Relaxed point defects in Sn2ZnCdN4 (Pmn21)

Each is one defect in a periodic cell, named by the atoms that it adds and removes. Nearby atoms may have rearranged, and its site needn't be the most stable one. Unless it was free, the lattice is the bulk crystal's, which may come from another functional.

N in place of one Sn atom (Cd8N33Sn15Zn8, charge +2, atomic moments summing to 0.7 μB), loosely relaxed in r2SCAN:
64
Lattice="6.8467 6.0238 -5.611 6.8467 -6.0238 -5.611 -6.8467 6.0238 -5.611" pbc="T T T"
N 6.87 4.861 -14.78
Sn 5.148 3.976 -14.033
Sn 8.588 3.995 -14.008
N 10.202 1.126 -11.969
N 5.272 3.951 -11.966
N 3.407 7.188 -11.994
N 1.581 9.973 -11.953
N 8.449 3.959 -11.944
N 3.129 1.522 -11.794
N 6.792 0.919 -11.713
N 1.794 3.515 -11.732
Sn 8.513 2.027 -11.207
Sn 5.161 2.072 -11.158
Zn 6.864 5.017 -11.228
Cd 3.545 5.137 -11.213
Sn 1.696 8.049 -11.2
N 2.297 2.408 -11.113
N 2.101 2.224 -9.788
N 8.687 2.087 -9.151
N -0.024 4.875 -9.166
N 6.84 4.877 -9.189
N 6.937 -1.211 -9.105
N -1.818 2.104 -9.136
N 5.065 2.082 -9.113
N -1.851 8.066 -9.142
N 1.812 8.094 -9.139
N 3.437 -0.945 -8.959
N 3.453 5.092 -8.959
N 10.256 -0.986 -8.881
Sn 1.733 4.026 -8.55
Cd -0.069 0.923 -8.485
Zn 3.487 1.009 -8.506
Sn 5.149 -2.028 -8.432
Cd 6.9 0.926 -8.406
Zn 10.255 1.028 -8.424
Sn -1.732 4.027 -8.354
Sn 5.145 4.017 -8.37
Sn 8.549 4.01 -8.405
Cd -0.003 6.988 -8.395
Zn 3.412 7.074 -8.404
Sn 8.622 -2.158 -8.333
N 3.392 1.129 -6.453
N 1.573 3.897 -6.48
N 5.279 -2.086 -6.359
N 5.205 3.904 -6.308
N -1.667 4.03 -6.285
N 6.514 -5.308 -6.239
N -0.031 0.967 -6.211
N 6.858 0.892 -6.115
Sn 1.687 2.003 -5.664
Sn 5.059 -3.993 -5.594
Cd 3.424 -0.961 -5.593
Sn 5.116 1.964 -5.616
Sn -1.728 2.063 -5.608
Zn 6.814 4.914 -5.594
Zn 0.022 4.952 -5.602
Cd 3.362 5.033 -5.603
Cd -3.545 5.2 -5.615
Zn 6.758 -1.053 -5.541
N 1.8 2.024 -3.602
N -1.838 2.071 -3.548
N 3.418 -0.904 -3.261
Cd 0.006 0.97 -2.795
Zn 3.363 1.065 -2.831

N in place of one Sn atom (Cd8N33Sn15Zn8, charge -2, atomic moments summing to 0.7 μB), loosely relaxed in r2SCAN:
64
Lattice="6.8467 6.0238 -5.611 6.8467 -6.0238 -5.611 -6.8467 6.0238 -5.611" pbc="T T T"
N 6.834 4.769 -14.771
Sn 8.58 3.995 -13.997
Zn 3.441 7.045 -14.032
Sn 5.133 3.934 -13.949
N 2.813 1.96 -12.283
N 1.621 3.874 -12.116
N 10.252 1.183 -11.974
N 3.429 7.162 -11.975
N 5.229 3.788 -11.885
N 8.448 3.944 -11.93
N 1.673 10.004 -11.9
N 6.878 0.935 -11.73
N 2.184 2.796 -11.58
Sn 5.023 1.79 -11.189
Sn 8.551 2.014 -11.191
Zn 0.044 4.925 -11.214
Zn 6.816 4.932 -11.203
Cd 3.534 5.084 -11.21
Sn 1.747 8.057 -11.183
N 6.836 -1.133 -9.171
N -1.87 2.102 -9.189
N 0.031 4.837 -9.186
N 6.863 4.847 -9.157
N 5.029 2.044 -9.122
N 8.681 2.077 -9.118
N -1.822 8.041 -9.103
N 1.841 8.086 -9.124
N 3.43 -0.966 -8.947
N 10.317 -0.97 -8.929
N 3.453 5.068 -8.948
Sn 8.583 -2.113 -8.657
Cd -0.029 0.919 -8.636
Sn 5.138 -2.038 -8.415
Cd 6.864 0.95 -8.377
Sn -1.694 3.989 -8.388
Sn 1.749 4.005 -8.353
Sn 5.152 3.968 -8.397
Sn 8.567 4.001 -8.358
Cd 0.029 6.951 -8.381
Zn 3.45 7.059 -8.39
Zn 3.495 0.981 -8.34
N 1.806 1.991 -8.253
N 5.302 -2.091 -6.352
N 3.547 1 -6.268
N 5.276 3.846 -6.34
N -1.589 3.943 -6.329
N 1.648 4.068 -6.262
N 6.728 -5.224 -6.159
N -0.109 0.826 -6.203
N 6.927 0.902 -6.088
Sn 1.683 1.96 -6.017
Sn 5.205 -4.053 -5.65
Sn 5.189 1.946 -5.564
Sn -1.672 1.997 -5.603
Zn 0.02 5.002 -5.607
Zn 6.828 4.976 -5.611
Cd 3.532 5.094 -5.626
Cd -3.395 5.254 -5.633
Cd 3.453 -1.057 -5.542
N 1.722 2.038 -3.872
N -1.813 2.065 -3.541
N 3.427 -0.916 -3.219
Zn 3.278 1.099 -3.069
Cd 0.077 0.977 -2.729

Cd in place of one N atom (Cd9N31Sn16Zn8, charge +1), loosely relaxed in r2SCAN:
64
Lattice="6.8467 6.0238 -5.611 6.8467 -6.0238 -5.611 -6.8467 6.0238 -5.611" pbc="T T T"
N 6.847 4.895 -14.745
Sn 5.128 4.046 -13.988
Sn 8.567 4.049 -13.988
Zn 3.426 7.059 -14
N 1.672 3.906 -12.071
N 3.417 1.154 -11.958
N 10.278 1.153 -11.959
N 3.405 7.129 -11.97
N 5.252 3.931 -11.931
N 8.444 3.931 -11.931
N 1.555 9.927 -11.897
N 6.847 0.928 -11.571
Sn 1.705 2.025 -11.187
Cd 3.419 5.039 -11.157
Zn 6.847 4.963 -11.197
Sn 1.73 8.02 -11.17
Zn 0 11.012 -11.167
Sn 5.098 2.029 -11.148
Sn 8.597 2.028 -11.146
Cd -0.015 5.388 -9.832
N 6.844 4.854 -9.171
N 6.847 -1.205 -9.053
N -1.862 2.1 -9.125
N 1.859 2.112 -9.123
N 5.017 2.059 -9.092
N 8.675 2.058 -9.09
N -1.84 8.107 -9.101
N 1.847 8.113 -9.102
N 3.391 -0.92 -8.97
N 10.302 -0.924 -8.969
N 3.605 5.093 -8.887
Sn 5.021 -2.114 -8.542
Sn 8.672 -2.115 -8.543
Cd 6.845 0.971 -8.523
Cd 0.002 1.021 -8.44
Zn 3.418 1.04 -8.39
Sn -1.863 4.077 -8.386
Sn 1.851 4.092 -8.382
Zn -3.443 7.032 -8.389
Zn 3.444 7.034 -8.39
Sn 5.199 3.978 -8.347
Sn 8.486 3.977 -8.345
Cd 0.007 7.382 -8.095
Zn 6.848 -1.102 -6.655
N 5.176 -2.118 -6.46
N 3.444 1.104 -6.359
N -1.629 3.923 -6.303
N 1.628 3.925 -6.297
N 5.291 3.904 -6.287
N 0.002 0.896 -6.161
N 6.848 -5.082 -6.104
N 6.848 0.855 -6.016
Sn 5.144 -4.001 -5.578
Sn -1.701 1.964 -5.648
Sn 1.703 1.965 -5.647
Sn 5.119 1.997 -5.559
Zn -0.001 4.933 -5.6
Cd -3.466 5.065 -5.639
Cd 3.466 5.065 -5.636
Cd 3.429 -0.985 -5.544
N -1.821 1.989 -3.591
N 1.824 1.987 -3.59
N 3.235 -0.933 -3.273
Cd 0.001 0.931 -2.787

Cd in place of one N atom (Cd9N31Sn16Zn8, charge +3), relaxed in r2SCAN:
64
Lattice="6.8467 6.0238 -5.611 6.8467 -6.0238 -5.611 -6.8467 6.0238 -5.611" pbc="T T T"
N 6.873 4.947 -14.771
Sn 8.558 4.005 -14.002
Sn 5.142 4.088 -13.982
Zn 3.444 7.126 -14.039
Sn 1.529 2.057 -12.26
N 1.574 4.08 -12.108
N 10.246 1.188 -11.996
N 3.407 7.156 -12.005
N 5.204 3.988 -11.921
N 8.428 3.958 -11.949
N 1.587 9.974 -11.93
N 3.35 1.165 -11.843
N 6.829 0.963 -11.718
Sn 8.542 2.034 -11.204
Sn 5.154 2.056 -11.238
Zn 6.837 4.967 -11.234
Cd 3.373 5.068 -11.172
Sn 1.708 8.038 -11.218
Zn 0.014 11.02 -11.215
Cd 2.462 1.637 -9.632
N 6.776 -1.063 -9.221
N -1.785 2.1 -9.16
N 6.796 4.743 -9.204
N 0.003 4.894 -9.169
N 1.805 8.123 -9.16
N 4.838 2.031 -9.136
N 8.665 2.083 -9.139
N 10.352 -0.838 -9.015
N -1.784 8.161 -9.035
N 3.437 -0.927 -8.911
N 3.367 5.055 -8.885
Sn 8.585 -1.747 -8.566
Zn -3.315 7.029 -8.488
Sn 5.159 -2.065 -8.415
Cd -0.024 1.001 -8.364
Cd 6.838 1.027 -8.4
Sn -1.72 4.027 -8.417
Sn 5.071 3.965 -8.363
Sn 8.538 3.997 -8.373
Cd 0.042 6.99 -8.38
Zn 3.357 7.07 -8.412
Sn 1.653 3.99 -8.326
Zn 3.946 0.663 -7.876
N 5.258 -2.071 -6.352
N -1.601 3.958 -6.365
N 6.751 -5.128 -6.279
N 5.262 3.95 -6.317
N 1.593 3.943 -6.241
N 0.013 0.953 -6.073
N 6.823 0.958 -6.118
N 3.461 1.141 -6.084
Sn -1.744 2.033 -5.655
Cd 3.459 5.109 -5.674
Sn 5.12 -3.998 -5.616
Zn 6.835 -1.02 -5.611
Cd -3.427 5.012 -5.626
Zn -0.051 5.015 -5.63
Cd 3.404 -1.056 -5.523
Sn 1.69 2.023 -5.478
Sn 5.203 2.083 -5.469
N -1.926 2.091 -3.599
N 3.398 -0.937 -3.269
N 1.78 2.149 -3.317
Cd -0.269 0.802 -3.018

Cd in place of one N atom (Cd9N31Sn16Zn8, charge -1), loosely relaxed in r2SCAN:
64
Lattice="6.8467 6.0238 -5.611 6.8467 -6.0238 -5.611 -6.8467 6.0238 -5.611" pbc="T T T"
N 6.706 4.763 -14.857
Sn 5.051 3.908 -14
Sn 8.544 4.204 -14.038
N 3.447 1.151 -12.119
N 1.58 3.945 -12.087
N 10.25 1.196 -11.97
N 8.423 3.994 -11.976
N 3.399 7.207 -11.98
N 5.209 3.952 -11.94
N 1.598 10.015 -11.948
N 6.836 0.978 -11.726
Sn 1.67 1.992 -11.378
Sn 5.102 2.012 -11.244
Sn 8.537 2.066 -11.236
Zn 0.042 4.997 -11.223
Zn 6.82 4.968 -11.208
Cd 3.355 5.069 -11.228
Sn 1.716 8.105 -11.176
N 6.835 -1.105 -9.183
N -1.874 2.128 -9.182
N 5.013 2.098 -9.167
N 8.672 2.096 -9.172
N 6.845 4.815 -9.188
N -0.012 4.989 -9.174
N -1.839 8.039 -9.134
N 1.843 8.249 -9.122
N 3.575 -1.017 -8.964
N 10.29 -0.913 -8.936
N 3.464 5.228 -8.947
Cd 1.817 1.447 -8.795
Sn 8.571 -2.016 -8.533
Sn 5.222 -2.094 -8.371
Cd 6.925 0.982 -8.407
Zn 10.216 1.064 -8.411
Sn 8.56 4.006 -8.395
Sn -1.688 4.053 -8.418
Sn 1.743 4.111 -8.394
Sn 5.09 4.052 -8.419
Cd 0.055 7.066 -8.395
Zn 3.41 7.158 -8.396
Cd -0.558 0.677 -8.212
Zn 4.076 0.711 -8.168
N -1.599 3.974 -6.357
N 5.243 3.954 -6.369
N 6.774 -5.1 -6.316
N 5.271 -2.062 -6.312
N 3.537 1.125 -6.311
N 1.606 4.065 -6.269
N 6.892 0.973 -6.131
N -0.1 0.934 -6.025
Sn 1.693 2.037 -5.786
Zn 6.818 5.028 -5.652
Sn 5.153 -4.008 -5.632
Cd 3.413 -0.989 -5.583
Sn -1.758 2.073 -5.567
Sn 5.208 2.06 -5.558
Zn -0.019 5.024 -5.604
Cd -3.414 5.119 -5.626
Cd 3.456 5.108 -5.609
N 1.844 2.088 -3.694
N -1.801 2.061 -3.522
N 3.411 -0.968 -3.33
Cd 0.041 0.932 -2.96
Zn 3.386 1.01 -2.912

Cd in place of one N atom (Cd9N31Sn16Zn8, charge +2, atomic moments summing to 0.7 μB), loosely relaxed in r2SCAN:
64
Lattice="6.8467 6.0238 -5.611 6.8467 -6.0238 -5.611 -6.8467 6.0238 -5.611" pbc="T T T"
N 6.847 4.883 -14.762
Sn 5.133 4.041 -13.993
Sn 8.56 4.041 -13.992
Zn 3.421 7.054 -13.998
N 1.664 3.916 -12.052
N 3.417 1.153 -11.96
N 10.278 1.154 -11.96
N 3.409 7.14 -11.972
N 5.253 3.931 -11.935
N 8.442 3.93 -11.934
N 1.564 9.941 -11.916
N 6.847 0.929 -11.575
Sn 1.703 2.022 -11.201
Sn 5.098 2.03 -11.152
Sn 8.596 2.029 -11.15
Cd 3.427 5.044 -11.184
Zn 6.847 4.96 -11.202
Sn 1.73 8.035 -11.182
Zn 0 11.014 -11.182
Cd -0.01 5.378 -9.863
N 6.845 4.87 -9.168
N -1.847 2.094 -9.131
N 1.845 2.098 -9.131
N 5.005 2.072 -9.096
N 8.687 2.071 -9.094
N -1.836 8.102 -9.113
N 1.837 8.104 -9.112
N 6.847 -1.196 -9.039
N 3.39 -0.923 -8.962
N 10.303 -0.924 -8.963
N 3.533 5.089 -8.901
Sn 5.019 -2.11 -8.527
Sn 8.675 -2.111 -8.529
Cd 6.845 0.996 -8.534
Cd 0 0.988 -8.434
Zn 3.423 1.032 -8.387
Sn 5.182 3.993 -8.362
Sn 8.508 3.992 -8.361
Zn -3.431 7.04 -8.387
Zn 3.431 7.041 -8.386
Sn -1.855 4.01 -8.334
Sn 1.848 4.016 -8.336
Cd 0.002 7.38 -8.101
Zn 6.849 -1.084 -6.689
N 5.186 -2.106 -6.439
N 3.438 1.115 -6.361
N -1.618 3.921 -6.28
N 1.618 3.921 -6.28
N 5.283 3.917 -6.306
N 0 0.893 -6.158
N 6.847 -5.08 -6.101
N 6.847 0.857 -6.01
Sn 5.145 -4.001 -5.589
Cd 3.42 -0.979 -5.571
Sn -1.697 1.951 -5.627
Sn 1.698 1.952 -5.629
Sn 5.117 2.012 -5.572
Zn 0 4.948 -5.574
Cd -3.468 5.073 -5.624
Cd 3.467 5.073 -5.625
N -1.828 1.992 -3.574
N 1.829 1.99 -3.575
N 3.31 -0.937 -3.289
Cd 0 0.943 -2.777

Cd in place of one Sn atom (Cd9N32Sn15Zn8, charge -2), relaxed in r2SCAN:
64
Lattice="6.8467 6.0238 -5.611 6.8467 -6.0238 -5.611 -6.8467 6.0238 -5.611" pbc="T T T"
N 6.847 4.86 -14.788
Sn 5.129 4.008 -14.014
Sn 8.565 4.005 -14.024
N 3.56 1.079 -12.059
N 10.239 1.173 -11.989
N 5.269 3.954 -11.952
N 8.439 3.956 -11.961
N 1.596 4.086 -11.998
N 3.433 7.182 -11.986
N 1.59 9.964 -11.948
N 6.877 0.951 -11.736
Cd 1.698 1.981 -11.205
Sn 5.136 2.003 -11.236
Sn 8.551 2.034 -11.207
Cd 3.406 5.041 -11.227
Zn 6.848 4.996 -11.224
Sn 1.71 8.034 -11.222
N 6.832 -1.152 -9.198
N -1.845 2.085 -9.164
N 5.036 2.074 -9.163
N -0.005 4.884 -9.176
N 6.853 4.87 -9.182
N -1.807 8.113 -9.161
N 1.828 8.1 -9.158
N 8.669 2.076 -9.141
N 10.29 -0.935 -8.965
N 1.827 2.055 -8.966
N 3.426 -0.946 -8.927
N 3.426 5.092 -8.93
Cd -0.002 0.967 -8.452
Sn 5.133 -2.023 -8.408
Sn 8.566 -2.006 -8.397
Cd 6.842 0.946 -8.417
Zn 10.277 1.035 -8.421
Zn 3.424 1.05 -8.41
Sn -1.721 4.005 -8.416
Sn 1.716 3.985 -8.408
Sn 5.128 4.001 -8.424
Sn 8.563 4.006 -8.4
Cd -0.001 6.984 -8.405
Zn -3.418 7.075 -8.42
Zn 3.43 7.067 -8.415
N -1.593 3.941 -6.354
N 5.226 3.918 -6.366
N 5.238 -2.082 -6.346
N 3.434 1.129 -6.346
N 1.6 3.985 -6.327
N 6.697 -5.191 -6.186
N -0.003 0.942 -6.124
N 6.843 0.952 -6.131
Sn 5.148 -4.029 -5.624
Zn 6.862 -1.05 -5.627
Cd 3.424 -0.972 -5.613
Sn -1.701 2.022 -5.608
Sn 1.709 2.037 -5.638
Sn 5.14 2.014 -5.604
Zn -0.006 4.997 -5.621
Zn 6.811 4.977 -5.622
Cd -3.434 5.099 -5.614
Cd 3.435 5.084 -5.629
N 1.839 2.095 -3.572
N -1.827 2.08 -3.549
N 3.414 -0.952 -3.341
Cd 0.03 0.978 -2.779

Cd in place of one Sn atom (Cd9N32Sn15Zn8, charge -1, atomic moments summing to 0.8 μB), relaxed in r2SCAN:
64
Lattice="6.8467 6.0238 -5.611 6.8467 -6.0238 -5.611 -6.8467 6.0238 -5.611" pbc="T T T"
N 6.847 4.862 -14.791
Sn 5.129 4.008 -14.019
Sn 8.565 4.004 -14.029
Zn 3.432 7.057 -14.029
N 3.553 1.077 -12.06
N 10.245 1.172 -11.987
N 5.26 3.958 -11.953
N 8.437 3.956 -11.961
N 1.59 4.068 -11.999
N 3.433 7.181 -11.985
N 1.588 9.966 -11.95
N 6.87 0.952 -11.737
Cd 1.697 1.98 -11.205
Sn 5.137 2.01 -11.231
Sn 8.55 2.034 -11.205
Zn 0.019 4.984 -11.229
Cd 3.405 5.049 -11.226
Zn 6.846 4.999 -11.225
Sn 1.71 8.037 -11.22
N 6.834 -1.147 -9.196
N -1.836 2.083 -9.159
N 5.018 2.075 -9.158
N -0.004 4.882 -9.177
N 6.851 4.869 -9.186
N -1.812 8.108 -9.157
N 1.829 8.099 -9.156
N 8.672 2.075 -9.14
N 10.288 -0.935 -8.959
N 1.832 2.064 -8.98
N 3.425 -0.945 -8.927
N 3.425 5.093 -8.934
Sn 5.133 -2.022 -8.416
Sn 8.566 -2.006 -8.41
Cd 0.001 0.96 -8.449
Zn 3.42 1.039 -8.404
Cd 6.84 0.951 -8.418
Sn -1.72 4.008 -8.415
Sn 1.717 3.999 -8.403
Sn 5.128 4.008 -8.424
Sn 8.561 4.008 -8.403
Cd 0.001 6.985 -8.41
Zn 3.43 7.068 -8.418
N -1.591 3.944 -6.352
N 5.225 3.92 -6.363
N 5.259 -2.079 -6.348
N 3.431 1.13 -6.347
N 1.598 3.984 -6.326
N 6.706 -5.194 -6.184
N 0 0.943 -6.13
N 6.843 0.951 -6.132
Sn 5.149 -4.025 -5.619
Cd 3.428 -0.973 -5.616
Sn -1.699 2.021 -5.606
Sn 1.707 2.036 -5.632
Sn 5.139 2.013 -5.602
Zn -0.006 4.998 -5.62
Zn 6.812 4.971 -5.625
Cd -3.434 5.088 -5.616
Cd 3.432 5.082 -5.625
N 1.839 2.089 -3.566
N -1.824 2.077 -3.546
N 3.416 -0.953 -3.343
Cd 0.028 0.975 -2.784
Zn 3.428 1.048 -2.813

Zn in place of one N atom (Cd8N31Sn16Zn9, charge +1), loosely relaxed in r2SCAN:
64
Lattice="6.8467 6.0238 -5.611 6.8467 -6.0238 -5.611 -6.8467 6.0238 -5.611" pbc="T T T"
N 6.861 4.935 -14.8
Sn 8.546 4.001 -14.031
Sn 5.133 4.074 -13.993
N 3.444 1.094 -12.154
N 10.225 1.188 -11.996
N 1.555 3.898 -12.026
N 8.411 3.955 -11.978
N 3.41 7.162 -12
N 5.207 3.979 -11.931
N 1.584 9.975 -11.946
N 6.797 0.971 -11.699
Sn 1.636 1.895 -11.421
Sn 5.063 2.023 -11.292
Zn 6.829 4.996 -11.251
Sn 8.514 2.036 -11.212
Zn 0.014 4.969 -11.23
Cd 3.328 5.047 -11.215
Sn 1.709 8.042 -11.228
N -1.8 2.086 -9.17
Zn 2.59 2.094 -9.156
N 4.715 2.091 -9.188
N 6.803 4.789 -9.218
N -0.027 4.939 -9.159
N 1.796 8.11 -9.166
N 6.803 -1.12 -9.138
N 8.644 2.075 -9.146
N -1.809 8.175 -9.125
N 3.473 -1.053 -8.959
N 10.28 -0.903 -8.919
N 3.374 5.15 -8.92
Sn 8.569 -1.999 -8.468
Cd 0.032 1.023 -8.464
Sn 5.18 -2.144 -8.403
Cd 6.85 0.979 -8.422
Zn 10.27 1.062 -8.424
Sn -1.735 4.027 -8.42
Sn 5.06 4.046 -8.403
Sn 8.531 4.002 -8.396
Cd -0.025 7.035 -8.383
Zn 3.396 7.106 -8.428
Sn 1.642 4.165 -8.189
Zn 3.958 0.556 -8.025
N -1.6 3.943 -6.363
N 5.231 3.952 -6.357
N 6.731 -5.143 -6.295
N 5.238 -2.078 -6.342
N 0.03 0.961 -6.184
N 3.47 1.127 -6.249
N 6.834 0.944 -6.149
N 1.584 4.091 -6.123
Sn -1.713 2.008 -5.658
Sn 5.119 -4.015 -5.633
Cd 3.387 -1.038 -5.56
Sn 1.711 2.08 -5.638
Zn 6.827 4.988 -5.637
Cd -3.423 5.076 -5.642
Cd 3.481 5.133 -5.564
Sn 5.184 2.067 -5.548
Zn -0.085 5.033 -5.544
N -1.84 2.018 -3.6
N 1.814 2.084 -3.581
N 3.388 -0.963 -3.331
Cd -0.008 0.905 -2.936
Zn 3.432 1.043 -2.924

Zn in place of one N atom (Cd8N31Sn16Zn9, charge -1), loosely relaxed in r2SCAN:
64
Lattice="6.8467 6.0238 -5.611 6.8467 -6.0238 -5.611 -6.8467 6.0238 -5.611" pbc="T T T"
N 6.774 4.768 -14.844
Sn 5.079 3.96 -13.998
Sn 8.553 4.082 -14.035
N 3.43 1.135 -12.116
N 1.575 3.935 -12.086
N 10.255 1.2 -11.966
N 8.421 3.973 -11.973
N 3.407 7.188 -11.981
N 5.211 3.952 -11.936
N 1.6 9.989 -11.942
N 6.819 0.982 -11.711
Sn 1.673 1.988 -11.326
Sn 5.076 2.013 -11.24
Sn 8.534 2.048 -11.217
Zn 0.039 4.987 -11.227
Zn 6.82 4.963 -11.207
Cd 3.347 5.053 -11.223
Sn 1.714 8.069 -11.193
N 6.823 -1.101 -9.176
N -1.816 2.09 -9.162
N 4.926 2.075 -9.157
N 8.673 2.073 -9.153
N 6.842 4.797 -9.184
N -0.03 4.998 -9.175
N -1.847 8.083 -9.133
N 1.835 8.162 -9.135
N 3.514 -1.055 -8.965
N 10.291 -0.913 -8.937
Zn 1.88 1.788 -8.883
N 3.489 5.25 -8.944
Sn 8.567 -2.018 -8.529
Sn 5.204 -2.083 -8.374
Cd 6.861 0.991 -8.413
Zn 10.258 1.053 -8.408
Sn -1.687 4.033 -8.416
Sn 5.082 4.036 -8.415
Sn 8.56 3.991 -8.389
Sn 1.748 4.175 -8.383
Cd 0.006 7.063 -8.38
Zn 3.445 7.16 -8.394
Cd -0.251 0.758 -8.293
Zn 3.835 0.72 -8.208
N 5.246 3.944 -6.363
N -1.598 3.957 -6.355
N 6.788 -5.11 -6.303
N 5.262 -2.069 -6.313
N 3.515 1.116 -6.299
N 1.604 4.094 -6.258
N 6.876 0.962 -6.137
N -0.069 0.923 -6.04
Sn 1.696 2.056 -5.805
Zn 6.831 5.014 -5.652
Sn 5.164 -4.015 -5.622
Cd 3.408 -0.998 -5.576
Sn -1.74 2.044 -5.586
Sn 5.192 2.046 -5.561
Zn -0.033 5.023 -5.594
Cd -3.417 5.102 -5.631
Cd 3.47 5.11 -5.601
N 1.838 2.092 -3.702
N -1.787 2.073 -3.538
N 3.411 -0.976 -3.322
Cd 0.048 0.929 -2.954
Zn 3.383 1.023 -2.913

Sn in place of one N atom (Cd8N31Sn17Zn8, charge +1), loosely relaxed in r2SCAN:
64
Lattice="6.8467 6.0238 -5.611 6.8467 -6.0238 -5.611 -6.8467 6.0238 -5.611" pbc="T T T"
N 6.84 4.825 -14.825
Sn 5.123 4.009 -13.997
Sn 8.589 4.027 -14.039
N 3.464 1.113 -12.169
N 1.594 4.032 -12.137
N 10.266 1.221 -11.981
N 8.438 3.974 -11.981
N 3.442 7.198 -12.005
N 5.221 3.977 -11.932
N 1.618 9.998 -11.936
N 6.818 0.998 -11.691
Sn 1.68 2.046 -11.602
Sn 5.07 2.029 -11.272
Sn 8.543 2.056 -11.212
Zn 0.041 5.017 -11.242
Zn 6.849 4.971 -11.23
Cd 3.372 5.084 -11.223
Sn 1.741 8.067 -11.217
N 6.824 -1.084 -9.196
N -1.776 2.105 -9.168
N 4.656 2.089 -9.179
N 6.833 4.755 -9.211
N -0.024 5.008 -9.183
N 1.841 8.128 -9.159
Sn 2.201 1.831 -9.06
N 8.658 2.07 -9.145
N -1.806 8.133 -9.126
N 3.561 -1.118 -8.957
N 10.34 -0.874 -8.966
N 3.468 5.251 -8.936
Sn 8.604 -1.934 -8.571
Sn 5.258 -2.151 -8.394
Cd 6.85 0.992 -8.423
Zn 10.28 1.079 -8.426
Sn -1.689 4.045 -8.418
Sn 5.071 4.047 -8.413
Sn 8.564 3.991 -8.381
Cd 0.01 7.084 -8.369
Zn 3.461 7.171 -8.408
Cd -0.231 0.796 -8.295
Sn 1.718 4.301 -8.306
Zn 4.001 0.508 -7.988
N -1.574 3.964 -6.365
N 5.267 3.967 -6.37
N 6.797 -5.105 -6.309
N 5.296 -2.068 -6.332
N 6.875 0.982 -6.16
N 3.538 1.118 -6.197
N 1.621 4.09 -6.224
N 0.016 0.95 -6.076
Sn 1.744 2.075 -5.692
Sn 5.173 -4.005 -5.627
Cd 3.425 -1.046 -5.558
Sn -1.7 2.045 -5.623
Zn -0.043 5.042 -5.599
Zn 6.861 5.021 -5.647
Cd -3.395 5.101 -5.627
Cd 3.509 5.144 -5.613
Sn 5.227 2.087 -5.543
N -1.754 2.02 -3.576
N 1.849 2.121 -3.616
N 3.413 -0.975 -3.328
Cd 0.053 0.879 -2.978
Zn 3.448 1.023 -2.952

Sn in place of one N atom (Cd8N31Sn17Zn8, charge +3), loosely relaxed in r2SCAN:
64
Lattice="6.8467 6.0238 -5.611 6.8467 -6.0238 -5.611 -6.8467 6.0238 -5.611" pbc="T T T"
N 6.846 4.888 -14.76
Sn 5.136 4.051 -13.989
Sn 8.558 4.054 -13.987
Zn 3.425 7.05 -13.997
N 3.414 1.15 -11.964
N 10.282 1.151 -11.964
N 1.674 3.922 -12.039
N 3.416 7.143 -11.974
N 5.259 3.931 -11.936
N 8.436 3.931 -11.935
N 1.552 9.921 -11.903
N 6.848 0.937 -11.549
Sn 1.699 2.012 -11.21
Zn 6.847 4.966 -11.201
Cd 3.451 5.053 -11.179
Sn 1.754 8.032 -11.16
Zn 0 11.012 -11.175
Sn 5.082 2.039 -11.146
Sn 8.614 2.038 -11.145
Sn -0.018 5.365 -9.842
N 6.843 4.87 -9.177
N -1.839 2.09 -9.142
N 1.837 2.098 -9.142
N 5 2.069 -9.087
N 8.692 2.067 -9.085
N -1.838 8.095 -9.094
N 1.845 8.102 -9.094
N 6.848 -1.205 -8.998
N 3.383 -0.919 -8.971
N 10.312 -0.922 -8.974
N 3.587 5.095 -8.901
Cd 6.845 0.983 -8.623
Sn 5.001 -2.112 -8.527
Sn 8.695 -2.116 -8.529
Cd 0.001 0.989 -8.431
Zn 3.421 1.031 -8.386
Sn -1.952 3.997 -8.361
Sn 1.935 4.01 -8.366
Sn 5.207 3.989 -8.352
Zn -3.445 7.036 -8.386
Zn 3.447 7.038 -8.387
Sn 8.477 3.987 -8.35
Cd 0.007 7.453 -8.051
Zn 6.85 -1.108 -6.753
N 5.175 -2.1 -6.424
N 3.432 1.118 -6.363
N -1.611 3.938 -6.319
N 1.61 3.94 -6.319
N 5.294 3.899 -6.294
N 0.001 0.898 -6.161
N 6.848 -5.088 -6.117
N 6.848 0.782 -5.862
Sn 5.151 -4.013 -5.6
Cd 3.394 -0.971 -5.566
Sn -1.689 1.966 -5.64
Sn 1.691 1.967 -5.643
Sn 5.095 2.009 -5.551
Zn 0 4.954 -5.598
Cd -3.474 5.071 -5.632
Cd 3.471 5.071 -5.634
N -1.827 2 -3.587
N 1.83 1.997 -3.589
N 3.252 -0.932 -3.286
Cd 0.002 0.944 -2.796
